Relaxed structures: R3m GeTe(11-20) on P-31m InSiTe3(0001)

5 cells of GeTe(11-20) on 3 of InSiTe3(0001), with [1-100] along [11-20]; the film is strained by +4.4% and −3.8% in the plane and +0.6% along its normal. The learned potential PET-MAD placed the film on the substrate, for up to three pairs of terminations. DFT then relaxed up to 6 Å on each side of the interface, with the rest of the substrate held and the rest of the film rigid, and the same atoms of each slab alone.

The interface (55 Ge, 24 In, 24 Si and 127 Te atoms), relaxed in r2SCAN+rVV10:
230
Lattice="7.0799 0 0 -3.54 18.3942 0 0 0 64" pbc="T T F"
Te 1.199 2.07 7.138
Te 4.736 4.049 7.135
Te 1.137 6.126 7.137
Te 4.739 8.202 7.138
Te 1.196 10.18 7.135
Te 4.677 12.258 7.137
Te 1.199 14.333 7.138
Te -2.344 16.312 7.135
Te 1.137 18.389 7.137
Si 3.537 6.126 7.876
Si -0.003 12.258 7.876
Si 3.537 18.389 7.876
In 3.541 2.046 9.027
In 0.002 4.087 9.027
In 0.001 8.178 9.027
In 3.542 10.218 9.027
In 3.541 14.309 9.027
In 0.002 16.35 9.027
Si 0 0 10.175
Si 3.54 6.132 10.175
Si 0 12.263 10.175
Te 2.398 0 10.916
Te 5.881 2.077 10.916
Te 2.341 4.055 10.916
Te -1.142 6.131 10.916
Te 2.341 8.208 10.916
Te -1.199 10.186 10.916
Te 2.398 12.263 10.916
Te -1.199 14.339 10.916
Te 2.341 16.317 10.916
Te 4.682 0 14.326
Te 1.199 2.077 14.326
Te 4.739 4.055 14.326
Te 1.142 6.131 14.326
Te 4.739 8.208 14.326
Te 1.199 10.186 14.326
Te 4.682 12.263 14.326
Te 1.199 14.339 14.326
Te -2.341 16.317 14.326
Si 0 0 15.069
Si 3.54 6.131 15.069
Si 0 12.263 15.069
In 3.54 2.044 16.224
In 0 4.088 16.224
In 0 8.175 16.224
In 3.54 10.219 16.224
In 3.54 14.307 16.224
In 0 16.35 16.224
Si 0 0 17.38
Si 3.54 6.131 17.38
Si 0 12.263 17.38
Te 2.398 0 18.122
Te 5.881 2.077 18.122
Te 2.341 4.055 18.122
Te -1.142 6.131 18.122
Te 2.341 8.208 18.122
Te -1.199 10.186 18.122
Te 2.398 12.263 18.122
Te -1.199 14.339 18.122
Te 2.341 16.317 18.122
Te 4.682 0 21.532
Te 1.199 2.077 21.532
Te 4.739 4.055 21.532
Te 1.142 6.131 21.532
Te 4.739 8.208 21.532
Te 1.199 10.186 21.532
Te 4.682 12.263 21.532
Te 1.199 14.339 21.532
Te -2.341 16.317 21.532
Si 0 0 22.275
Si 3.54 6.131 22.275
Si 0 12.263 22.275
In 3.54 2.044 23.43
In 0 4.088 23.43
In 0 8.175 23.43
In 3.54 10.219 23.43
In 3.54 14.307 23.43
In 0 16.35 23.43
Si 0 0 24.586
Si 3.54 6.131 24.586
Si 0 12.263 24.586
Te 2.398 0 25.328
Te 5.881 2.077 25.328
Te 2.341 4.055 25.328
Te -1.142 6.131 25.328
Te 2.341 8.208 25.328
Te -1.199 10.186 25.328
Te 2.398 12.263 25.328
Te -1.199 14.339 25.328
Te 2.341 16.317 25.328
Te 1.189 14.308 28.535
Te 4.668 0.016 28.639
Te 1.234 10.146 28.646
Te 4.707 12.193 28.596
Te -2.339 16.378 28.556
Te 1.177 2.1 28.739
Te 4.762 8.155 28.742
Te 4.774 4.064 28.772
Te 1.153 6.086 28.794
Si 0.034 12.236 29.332
Si 7.062 0.003 29.407
Si 3.559 6.11 29.541
In 3.572 14.294 30.363
In -0.015 16.323 30.442
In 3.528 2.008 30.594
In 0.056 8.167 30.613
In 3.555 10.198 30.555
In -0.014 4.059 30.715
Si 0.039 12.283 31.637
Si 3.509 18.318 31.718
Si 3.548 6.114 31.855
Te -1.222 14.334 32.323
Te 2.328 16.183 32.296
Te -1.142 10.216 32.401
Te 2.442 12.293 32.39
Te 5.804 1.958 32.516
Te 2.364 3.998 32.543
Te 2.364 8.222 32.537
Te -1.174 18.297 32.469
Te -1.131 6.127 32.624
Te 0.778 2.308 35.784
Ge 5.06 4.491 35.837
Te 2.862 6.024 35.803
Te 4.929 9.621 35.845
Te 0.048 13.309 35.762
Te 2.164 17.102 35.841
Ge 2.989 0.797 35.911
Ge 0.085 8.146 35.884
Ge 2.236 11.791 35.891
Ge -2.721 15.551 35.871
Ge 6.655 0.79 37.711
Ge 1.69 4.415 37.664
Te -0.675 6.022 37.704
Ge 3.772 8.098 37.746
Ge -1.148 11.789 37.681
Te 3.582 13.419 37.718
Ge 0.989 15.487 37.696
Te -1.378 17.077 37.742
Te 4.295 2.395 37.771
Te 1.413 9.7 37.772
Ge 3.068 0.975 40.033
Te 0.776 2.405 39.996
Ge 5.179 4.634 40.043
Te 2.887 6.054 39.99
Ge 0.22 8.32 40.049
Te 5.008 9.752 39.99
Ge 2.362 12.005 40.02
Te 0.059 13.414 39.959
Ge -2.599 15.665 40.04
Te 2.183 17.088 39.967
Ge 6.68 0.962 42.042
Te 4.316 2.418 42.047
Ge 1.724 4.641 42.042
Te -0.64 6.097 42.047
Ge 3.848 8.32 42.042
Te 1.484 9.776 42.047
Ge -1.108 11.999 42.042
Te 3.608 13.455 42.047
Ge 1.016 15.678 42.042
Te -1.348 17.134 42.047
Ge 3.14 0.962 44.144
Te 0.776 2.418 44.148
Ge 5.264 4.641 44.144
Te 2.9 6.097 44.148
Ge 0.308 8.32 44.144
Te 5.024 9.776 44.148
Ge 2.432 11.999 44.144
Te 0.068 13.455 44.148
Ge -2.524 15.678 44.144
Te 2.192 17.134 44.148
Ge 6.68 0.962 46.245
Te 4.316 2.418 46.25
Ge 1.724 4.641 46.245
Te -0.64 6.097 46.25
Ge 3.848 8.32 46.245
Te 1.484 9.776 46.25
Ge -1.108 11.999 46.245
Te 3.608 13.455 46.25
Ge 1.016 15.678 46.245
Te -1.348 17.134 46.25
Ge 3.14 0.962 48.346
Ge 5.264 4.641 48.346
Ge 0.308 8.32 48.346
Ge 2.432 11.999 48.346
Ge -2.524 15.678 48.346
Te 0.776 2.418 48.351
Te 2.9 6.097 48.351
Te 5.024 9.776 48.351
Te 0.068 13.455 48.351
Te 2.192 17.134 48.351
Ge 6.68 0.962 50.448
Ge 1.724 4.641 50.448
Ge 3.848 8.32 50.448
Ge -1.108 11.999 50.448
Ge 1.016 15.678 50.448
Te 4.316 2.418 50.453
Te -0.64 6.097 50.453
Te 1.484 9.776 50.453
Te 3.608 13.455 50.453
Te -1.348 17.134 50.453
Ge 3.069 0.969 52.474
Te 0.76 2.388 52.538
Ge 5.193 4.647 52.474
Te 2.884 6.067 52.538
Ge 0.237 8.326 52.474
Te 5.008 9.746 52.538
Ge 2.361 12.005 52.474
Te 0.052 13.425 52.538
Ge -2.595 15.684 52.474
Te 2.176 17.103 52.538
Te 4.311 2.355 54.785
Te -0.645 6.034 54.785
Te 1.479 9.713 54.785
Te 3.603 13.392 54.785
Te -1.353 17.07 54.785
Ge 6.684 0.736 54.936
Ge 1.728 4.415 54.936
Ge 3.852 8.094 54.936
Ge -1.104 11.773 54.936
Ge 1.02 15.452 54.936
Ge 2.999 0.759 56.62
Ge 5.123 4.438 56.62
Ge 0.167 8.117 56.62
Ge 2.291 11.795 56.62
Ge -2.665 15.474 56.62
Te 0.78 2.314 56.85
Te 2.904 5.993 56.85
Te 5.027 9.671 56.85
Te 0.072 13.35 56.85
Te 2.195 17.029 56.85

The strained slab of R3m GeTe(11-20) alone (55 Ge and 55 Te atoms), relaxed in r2SCAN+rVV10:
110
Lattice="7.0799 0 0 -3.54 18.3942 0 0 0 34.56" pbc="T T F"
Te 0.81 2.229 6.774
Te 2.934 5.909 6.774
Te 5.058 9.587 6.774
Te 0.102 13.266 6.774
Te 2.227 16.945 6.774
Ge 3.004 0.717 6.965
Ge 5.128 4.396 6.965
Ge 0.172 8.074 6.965
Ge 2.296 11.753 6.965
Ge -2.659 15.432 6.965
Ge 6.696 0.675 8.673
Ge 1.74 4.354 8.673
Ge 3.863 8.033 8.673
Ge -1.092 11.712 8.673
Ge 1.032 15.391 8.674
Te 4.333 2.299 8.805
Te -0.623 5.978 8.804
Te 1.5 9.656 8.804
Te 3.625 13.335 8.805
Te -1.331 17.014 8.804
Te 0.802 2.318 10.993
Te 2.926 5.997 10.993
Te 5.05 9.675 10.993
Te 0.094 13.354 10.993
Te 2.218 17.033 10.993
Ge 3.092 0.9 11.087
Ge 5.216 4.579 11.087
Ge 0.26 8.258 11.087
Ge 2.384 11.936 11.087
Ge -2.572 15.616 11.087
Ge 6.714 0.91 13.079
Te 4.35 2.366 13.084
Ge 1.758 4.589 13.079
Te -0.606 6.045 13.084
Ge 3.882 8.268 13.079
Te 1.518 9.724 13.084
Ge -1.074 11.947 13.079
Te 3.642 13.403 13.084
Ge 1.05 15.625 13.079
Te -1.314 17.081 13.084
Ge 3.174 0.91 15.18
Te 0.81 2.366 15.185
Ge 5.298 4.589 15.18
Te 2.934 6.045 15.185
Ge 0.342 8.268 15.18
Te 5.058 9.724 15.185
Ge 2.466 11.947 15.18
Te 0.102 13.403 15.185
Ge -2.49 15.625 15.18
Te 2.226 17.081 15.185
Ge 6.714 0.91 17.282
Te 4.35 2.366 17.287
Ge 1.758 4.589 17.282
Te -0.606 6.045 17.287
Ge 3.882 8.268 17.282
Te 1.518 9.724 17.287
Ge -1.074 11.947 17.282
Te 3.642 13.403 17.287
Ge 1.05 15.625 17.282
Te -1.314 17.081 17.287
Ge 3.174 0.91 19.383
Te 0.81 2.366 19.388
Ge 5.298 4.589 19.383
Te 2.934 6.045 19.388
Ge 0.342 8.268 19.383
Te 5.058 9.724 19.388
Ge 2.466 11.947 19.383
Te 0.102 13.403 19.388
Ge -2.49 15.625 19.383
Te 2.226 17.081 19.388
Ge 6.714 0.91 21.485
Te 4.35 2.366 21.489
Ge 1.758 4.589 21.485
Te -0.606 6.045 21.489
Ge 3.882 8.268 21.485
Te 1.518 9.724 21.489
Ge -1.074 11.947 21.485
Te 3.642 13.403 21.489
Ge 1.05 15.625 21.485
Te -1.314 17.081 21.489
Ge 3.103 0.916 23.511
Ge 5.227 4.595 23.511
Ge 0.271 8.274 23.511
Ge 2.395 11.953 23.511
Ge -2.561 15.632 23.511
Te 0.794 2.336 23.575
Te 2.918 6.014 23.575
Te 5.042 9.693 23.575
Te 0.086 13.372 23.575
Te 2.21 17.051 23.575
Te 4.345 2.303 25.822
Te -0.611 5.982 25.822
Te 1.513 9.661 25.822
Te 3.637 13.339 25.822
Te -1.319 17.018 25.822
Ge 6.718 0.684 25.973
Ge 1.762 4.363 25.973
Ge 3.886 8.041 25.973
Ge -1.07 11.72 25.973
Ge 1.054 15.399 25.973
Ge 3.033 0.707 27.656
Ge 5.157 4.385 27.656
Ge 0.201 8.064 27.656
Ge 2.325 11.743 27.656
Ge -2.631 15.422 27.656
Te 0.814 2.262 27.887
Te 2.937 5.94 27.887
Te 5.061 9.619 27.887
Te 0.106 13.298 27.887
Te 2.229 16.977 27.887
